Relaxed structures from a DFT study of gaseous HNsBu2; name: di-sec-butylamine

They can include metastable forms and fragments. An ion may have rearranged or come apart. Learned potentials proposed many of the starting structures.

The neutral form of the molecule with SMILES CC[C@H](C)N[C@@H](C)CC (8 C, 19 H and 1 N atoms, singlet), relaxed in ωB97X-D3(BJ):
28
pbc="F F F"
C -2.87 -0.979 0.762
C -2.495 0.188 -0.147
C -1.085 0.733 0.108
C -0.84 2.032 -0.668
N -0.092 -0.304 -0.195
C 1.209 -0.153 0.46
C 1.145 -0.736 1.872
C 2.296 -0.845 -0.368
C 2.595 -0.175 -1.709
H -2.871 -0.668 1.82
H -2.146 -1.799 0.654
H -3.874 -1.365 0.526
H -3.221 1.011 -0.026
H -2.559 -0.122 -1.207
H -1 0.949 1.187
H -0.977 1.861 -1.75
H -1.541 2.824 -0.362
H 0.184 2.407 -0.512
H 0.024 -0.353 -1.2
H 1.491 0.92 0.541
H 2.088 -0.562 2.416
H 0.33 -0.282 2.456
H 0.958 -1.82 1.823
H 1.994 -1.896 -0.524
H 3.22 -0.874 0.234
H 3.417 -0.687 -2.234
H 2.892 0.878 -1.567
H 1.727 -0.184 -2.388

The cation of the molecule with SMILES CC[C@H](C)N[C@@H](C)CC (8 C, 19 H and 1 N atoms, charge +1, doublet), relaxed in ωB97X-D3(BJ):
28
pbc="F F F"
C -2.482 -1.298 1.168
C -2.43 -0.412 -0.075
C -1.231 0.542 -0.098
C -1.236 1.485 -1.323
N 0.003 -0.208 -0.135
C 1.222 0.15 0.552
C 1.225 -0.597 1.906
C 2.438 -0.186 -0.318
C 2.49 0.601 -1.626
H -2.517 -0.694 2.089
H -1.612 -1.971 1.236
H -3.381 -1.93 1.153
H -3.335 0.212 -0.14
H -2.417 -1.021 -0.996
H -1.191 1.151 0.82
H -1.259 0.91 -2.261
H -2.144 2.103 -1.269
H -0.359 2.148 -1.326
H 0.014 -1.063 -0.695
H 1.158 1.234 0.743
H 2.121 -0.283 2.461
H 0.337 -0.352 2.505
H 1.272 -1.686 1.753
H 2.449 -1.274 -0.508
H 3.332 0.022 0.291
H 3.401 0.352 -2.188
H 2.501 1.687 -1.439
H 1.632 0.377 -2.281

The neutral form of the molecule with SMILES C[CH]N[C@@H](C)CC (6 C, 14 H and 1 N atoms, doublet), relaxed in ωB97X-D3(BJ):
21
pbc="F F F"
C 2.784 1.052 0.857
C 1.854 0.254 0.002
N 0.497 0.283 0.317
C -0.415 -0.62 -0.382
C -0.214 -2.081 0.031
C -1.861 -0.161 -0.173
C -2.161 1.223 -0.744
H 2.617 2.146 0.771
H 3.832 0.856 0.584
H 2.669 0.795 1.926
H 2.067 0.139 -1.067
H 0.31 0.332 1.312
H -0.175 -0.521 -1.456
H 0.84 -2.371 -0.093
H -0.485 -2.222 1.091
H -0.84 -2.757 -0.573
H -2.532 -0.909 -0.628
H -2.08 -0.18 0.912
H -3.207 1.514 -0.558
H -1.506 1.985 -0.295
H -1.995 1.243 -1.833

The cation of the molecule with SMILES C[CH]N[C@@H](C)CC (6 C, 14 H and 1 N atoms, charge +1, singlet), relaxed in ωB97X-D3(BJ):
21
pbc="F F F"
C 2.573 1.323 0.787
C 1.601 0.589 -0.052
N 0.632 -0.103 0.412
C -0.39 -0.843 -0.376
C -0.367 -2.304 0.056
C -1.749 -0.165 -0.178
C -1.809 1.278 -0.672
H 2.544 2.391 0.513
H 3.589 0.969 0.549
H 2.38 1.209 1.863
H 1.691 0.625 -1.146
H 0.521 -0.152 1.424
H -0.074 -0.746 -1.426
H 0.625 -2.757 -0.094
H -0.652 -2.411 1.115
H -1.095 -2.87 -0.542
H -2.486 -0.78 -0.718
H -2.03 -0.228 0.889
H -2.825 1.682 -0.557
H -1.135 1.943 -0.106
H -1.545 1.348 -1.74

The anion of the molecule with SMILES C[CH]N[C@@H](C)CC (6 C, 14 H and 1 N atoms, charge -1, singlet), relaxed in ωB97X-D3(BJ):
21
pbc="F F F"
C 1.043 1.935 -1.912
C 0.395 1.805 -0.539
N 0.762 0.514 0.072
C -0.138 -0.595 -0.23
C 0.553 -1.929 0.069
C -1.455 -0.429 0.543
C -1.313 -0.499 2.063
H 2.152 1.694 -1.932
H 0.94 2.963 -2.311
H 0.592 1.263 -2.671
H 0.799 2.606 0.117
H 1.708 0.222 -0.204
H -0.417 -0.601 -1.31
H 1.425 -2.073 -0.593
H 0.919 -1.955 1.109
H -0.133 -2.781 -0.081
H -1.824 0.57 0.256
H -2.187 -1.182 0.189
H -2.258 -0.225 2.565
H -1.033 -1.508 2.416
H -0.531 0.205 2.386

The neutral form of the molecule with SMILES CC[C@H](C)[NH] (4 C, 10 H and 1 N atoms, doublet), relaxed in ωB97X-D3(BJ):
15
pbc="F F F"
C 2.012 0.119 0.303
C 0.75 -0.342 -0.42
C -0.538 0.109 0.274
C -1.793 -0.465 -0.403
N -0.601 1.555 0.326
H 2.031 1.216 0.388
H 2.92 -0.2 -0.233
H 2.061 -0.3 1.323
H 0.738 0.055 -1.45
H 0.741 -1.443 -0.505
H -0.523 -0.264 1.323
H -2.709 -0.171 0.133
H -1.748 -1.565 -0.428
H -1.868 -0.101 -1.44
H -1.473 1.796 0.81

The cation of the molecule with SMILES CC[C@H](C)[NH] (4 C, 10 H and 1 N atoms, charge +1, singlet), relaxed in ωB97X-D3(BJ):
15
pbc="F F F"
C 1.953 -0.153 0.256
C 0.653 -0.547 -0.436
C -0.589 0.139 0.028
C -1.897 -0.167 -0.612
N -0.53 1.003 0.987
H 2.19 0.914 0.114
H 2.786 -0.724 -0.175
H 1.934 -0.383 1.334
H 0.706 -0.377 -1.527
H 0.454 -1.629 -0.338
H 0.353 1.23 1.434
H -2.733 0.377 -0.153
H -2.084 -1.251 -0.554
H -1.837 0.089 -1.682
H -1.358 1.481 1.323

The anion of the molecule with SMILES CC[C@H](C)[NH] (4 C, 10 H and 1 N atoms, charge -1, singlet), relaxed in ωB97X-D3(BJ):
15
pbc="F F F"
C 1.979 -0.333 -0.282
C 0.492 -0.453 -0.604
C -0.4 0.225 0.453
C -1.882 -0.046 0.089
N -0.048 1.608 0.555
H 2.22 0.732 -0.145
H 2.617 -0.764 -1.076
H 2.217 -0.852 0.665
H 0.289 0.045 -1.572
H 0.21 -1.521 -0.714
H -0.231 -0.38 1.402
H -2.545 0.399 0.852
H -2.118 -1.131 0.021
H -2.118 0.437 -0.877
H -0.683 2.033 1.234

The neutral form of the molecule with SMILES C[CH]CC (4 C and 9 H atoms, doublet), relaxed in ωB97X-D3(BJ):
13
pbc="F F F"
C 2.008 0.035 0.037
C 0.603 0.135 -0.454
C -0.55 -0.067 0.475
C -1.909 -0.1 -0.225
H 2.271 0.882 0.704
H 2.736 0.033 -0.789
H 2.163 -0.883 0.633
H 0.409 0.552 -1.449
H -0.552 0.734 1.246
H -0.399 -1.002 1.05
H -2.731 -0.243 0.494
H -1.953 -0.919 -0.959
H -2.096 0.843 -0.765

The anion of the molecule with SMILES C[CH]CC (4 C and 9 H atoms, charge -1, singlet), relaxed in ωB97X-D3(BJ):
13
pbc="F F F"
C 1.961 -0.004 0.025
C 0.6 -0.079 -0.651
C -0.502 -0.095 0.39
C -1.915 -0.118 -0.201
H 2.079 0.828 0.788
H 2.783 0.132 -0.705
H 2.201 -0.933 0.583
H 0.468 0.833 -1.28
H -0.46 0.779 1.114
H -0.389 -0.985 1.047
H -2.706 -0.103 0.576
H -2.048 -1.015 -0.83
H -2.073 0.76 -0.855

The neutral form of the molecule with SMILES CC[C](C)N[C@@H](C)CC (8 C, 18 H and 1 N atoms, doublet), relaxed in ωB97X-D3(BJ):
27
pbc="F F F"
C 0.974 -2.087 -1.869
C 0.65 -0.582 -1.881
C 1.092 0.139 -0.636
C 2.536 0.518 -0.495
N 0.455 -0.206 0.566
C -1.003 -0.293 0.642
C -1.389 -0.793 2.032
C -1.709 1.021 0.256
C -1.345 2.22 1.13
H 0.479 -2.587 -1.021
H 0.642 -2.577 -2.799
H 2.057 -2.257 -1.765
H -0.434 -0.451 -2.045
H 1.142 -0.108 -2.746
H 3.186 -0.352 -0.263
H 2.915 0.97 -1.425
H 2.684 1.252 0.317
H 0.849 0.269 1.367
H -1.319 -1.059 -0.086
H -2.482 -0.876 2.13
H -1.034 -0.106 2.818
H -0.943 -1.78 2.224
H -2.8 0.852 0.283
H -1.453 1.252 -0.791
H -0.263 2.425 1.091
H -1.861 3.129 0.781
H -1.628 2.068 2.184

The anion of the molecule with SMILES CC[C](C)N[C@@H](C)CC (8 C, 18 H and 1 N atoms, charge -1, singlet), relaxed in ωB97X-D3(BJ):
27
pbc="F F F"
C -2.409 -1.345 -0.466
C -2.393 0.073 0.111
C -1.124 0.855 -0.148
C -1.297 2.273 0.364
N -0.035 0.201 0.595
C 1.315 0.494 0.136
C 2.327 0.174 1.24
C 1.605 -0.271 -1.166
C 1.668 -1.791 -1.012
H -2.316 -1.312 -1.565
H -1.549 -1.914 -0.078
H -3.334 -1.895 -0.204
H -2.598 -0.012 1.225
H -3.257 0.635 -0.293
H -2.132 2.801 -0.134
H -1.516 2.303 1.48
H -0.394 2.895 0.217
H -0.095 0.434 1.6
H 1.431 1.573 -0.112
H 2.205 -0.864 1.593
H 2.179 0.84 2.107
H 3.364 0.301 0.883
H 0.778 -0.003 -1.844
H 2.546 0.107 -1.611
H 2.554 -2.118 -0.439
H 1.709 -2.29 -1.995
H 0.771 -2.145 -0.483

The neutral form of the molecule with SMILES CC[CH]N[C@@H](C)CC (7 C, 16 H and 1 N atoms, doublet), relaxed in ωB97X-D3(BJ):
24
pbc="F F F"
C -2.37 2.2 0.192
C -2.555 0.731 -0.226
C -1.502 -0.196 0.301
N -0.221 -0.088 -0.238
C 0.806 -1.05 0.157
C 0.546 -2.444 -0.421
C 2.189 -0.518 -0.231
C 2.571 0.783 0.471
H -1.395 2.584 -0.15
H -2.398 2.301 1.289
H -3.16 2.843 -0.23
H -2.576 0.671 -1.331
H -3.543 0.376 0.113
H -1.522 -0.48 1.36
H -0.212 0.108 -1.232
H 0.756 -1.111 1.259
H 1.273 -3.178 -0.039
H 0.627 -2.426 -1.522
H -0.468 -2.782 -0.16
H 2.936 -1.3 -0.009
H 2.215 -0.38 -1.328
H 1.84 1.576 0.255
H 3.565 1.132 0.152
H 2.597 0.646 1.565

The cation of the molecule with SMILES CC[CH]N[C@@H](C)CC (7 C, 16 H and 1 N atoms, charge +1, singlet), relaxed in ωB97X-D3(BJ):
24
pbc="F F F"
C -2.975 0.446 0.444
C -1.949 0.904 1.474
C -0.553 0.451 1.25
N -0.187 -0.28 0.269
C 1.193 -0.746 -0.03
C 1.181 -2.268 -0.112
C 1.675 -0.065 -1.313
C 1.754 1.456 -1.225
H -3.061 -0.652 0.411
H -2.739 0.821 -0.565
H -3.967 0.838 0.709
H -2.215 0.578 2.496
H -1.902 2.006 1.547
H 0.231 0.751 1.956
H -0.9 -0.567 -0.401
H 1.804 -0.411 0.823
H 2.202 -2.629 -0.302
H 0.545 -2.616 -0.943
H 0.825 -2.723 0.824
H 2.67 -0.484 -1.534
H 1.026 -0.378 -2.151
H 0.765 1.919 -1.075
H 2.165 1.875 -2.154
H 2.412 1.776 -0.4

The anion of the molecule with SMILES CC[CH]N[C@@H](C)CC (7 C, 16 H and 1 N atoms, charge -1, singlet), relaxed in ωB97X-D3(BJ):
24
pbc="F F F"
C 2.321 -1.364 1.799
C 2.541 0.085 1.347
C 1.798 0.451 0.073
N 0.36 0.605 0.382
C -0.561 0.344 -0.716
C -0.583 -1.155 -1.007
C -1.952 0.888 -0.362
C -3.004 0.724 -1.459
H 1.24 -1.553 1.915
H 2.698 -2.062 1.031
H 2.816 -1.592 2.766
H 2.273 0.74 2.228
H 3.626 0.247 1.184
H 2.199 1.427 -0.297
H 0.142 1.529 0.762
H -0.228 0.859 -1.649
H -1.087 -1.696 -0.184
H -1.089 -1.396 -1.959
H 0.468 -1.482 -1.056
H -1.85 1.963 -0.115
H -2.291 0.392 0.566
H -3.956 1.211 -1.184
H -3.22 -0.338 -1.659
H -2.661 1.174 -2.407
